Relaxed structures: CrAl12

The outermost plane of Al on both faces of a (001) film of CrAl12 was replaced by Si, Zn or Ga. The film has 26 atoms in its cell. They relaxed, at the in-plane lattice that an earlier step gave it.

A (001) film of CrAl12, about 8 Å thick, spin-polarized, relaxed in PBEsol:
26
Lattice="7.4577 0 0 0 7.4577 0 0 0 19.6371" pbc="T T F"
Al 1.321 0 6.695
Al 6.137 0 6.695
Al 3.729 1.463 6.699
Al 3.729 5.995 6.699
Al 1.465 2.401 7.883
Al 5.993 2.401 7.883
Al 1.465 5.057 7.883
Al 5.993 5.057 7.883
Cr 3.729 3.729 8.045
Al 1.386 0 9.419
Al 6.071 0 9.419
Al 3.729 1.463 9.413
Al 3.729 5.994 9.413
Al 0 2.265 10.225
Al 2.342 3.729 10.218
Al 5.115 3.729 10.218
Al 0 5.192 10.225
Cr 0 0 11.592
Al 2.264 1.328 11.754
Al 5.194 1.328 11.754
Al 2.264 6.13 11.754
Al 5.194 6.13 11.754
Al 0 2.266 12.938
Al 2.408 3.729 12.942
Al 5.05 3.729 12.942
Al 0 5.192 12.938

A (001) film of CrAl12, about 8 Å thick, with Si for the outermost Al, relaxed in PBEsol:
26
Lattice="7.4577 0 0 0 7.4577 0 0 0 19.2499" pbc="T T F"
Si 3.729 1.872 6.39
Si 3.729 5.585 6.39
Si 2.187 0 6.945
Si 5.271 0 6.945
Al 1.393 2.361 7.679
Al 6.065 2.361 7.679
Al 1.393 5.097 7.679
Al 6.065 5.097 7.679
Cr 3.729 3.729 7.801
Al 3.729 1.435 9.055
Al 3.729 6.023 9.055
Al 1.384 0 9.342
Al 6.074 0 9.342
Al 2.345 3.729 9.908
Al 5.113 3.729 9.908
Al 0 2.294 10.195
Al 0 5.164 10.195
Cr 0 0 11.449
Al 2.336 1.368 11.571
Al 5.122 1.368 11.571
Al 2.336 6.09 11.571
Al 5.122 6.09 11.571
Si 1.542 3.729 12.305
Si 5.915 3.729 12.305
Si 0 1.857 12.86
Si 0 5.601 12.86

A (001) film of CrAl12, about 8 Å thick, with Zn for the outermost Al, spin-polarized, relaxed in PBEsol:
26
Lattice="7.4577 0 0 0 7.4577 0 0 0 19.2499" pbc="T T F"
Zn 1.352 0 6.591
Zn 6.106 0 6.591
Zn 3.729 1.294 6.608
Zn 3.729 6.164 6.608
Al 1.469 2.377 7.609
Al 5.989 2.377 7.609
Al 1.469 5.081 7.609
Al 5.989 5.081 7.609
Cr 3.729 3.729 7.818
Al 1.419 0 9.279
Al 6.039 0 9.279
Al 3.729 1.486 9.266
Al 3.729 5.972 9.266
Al 0 2.243 9.984
Al 2.31 3.729 9.971
Al 5.147 3.729 9.971
Al 0 5.215 9.984
Cr 0 0 11.432
Al 2.26 1.352 11.641
Al 5.198 1.352 11.641
Al 2.26 6.106 11.641
Al 5.198 6.106 11.641
Zn 0 2.435 12.642
Zn 0 5.023 12.642
Zn 2.377 3.729 12.659
Zn 5.081 3.729 12.659

A (001) film of CrAl12, about 8 Å thick, with Ga for the outermost Al, spin-polarized, relaxed in PBEsol:
26
Lattice="7.4577 0 0 0 7.4577 0 0 0 19.2499" pbc="T T F"
Ga 3.729 1.479 6.461
Ga 3.729 5.978 6.461
Ga 1.306 0 6.571
Ga 6.151 0 6.571
Al 1.453 2.387 7.689
Al 6.004 2.387 7.689
Al 1.453 5.071 7.689
Al 6.004 5.071 7.689
Cr 3.729 3.729 7.813
Al 3.729 1.456 9.195
Al 3.729 6.001 9.195
Al 1.383 0 9.26
Al 6.075 0 9.26
Al 2.346 3.729 9.99
Al 5.112 3.729 9.99
Al 0 2.273 10.054
Al 0 5.185 10.054
Cr 0 0 11.437
Al 2.276 1.342 11.561
Al 5.182 1.342 11.561
Al 2.276 6.116 11.561
Al 5.182 6.116 11.561
Ga 2.423 3.729 12.679
Ga 5.035 3.729 12.679
Ga 0 2.25 12.789
Ga 0 5.208 12.789
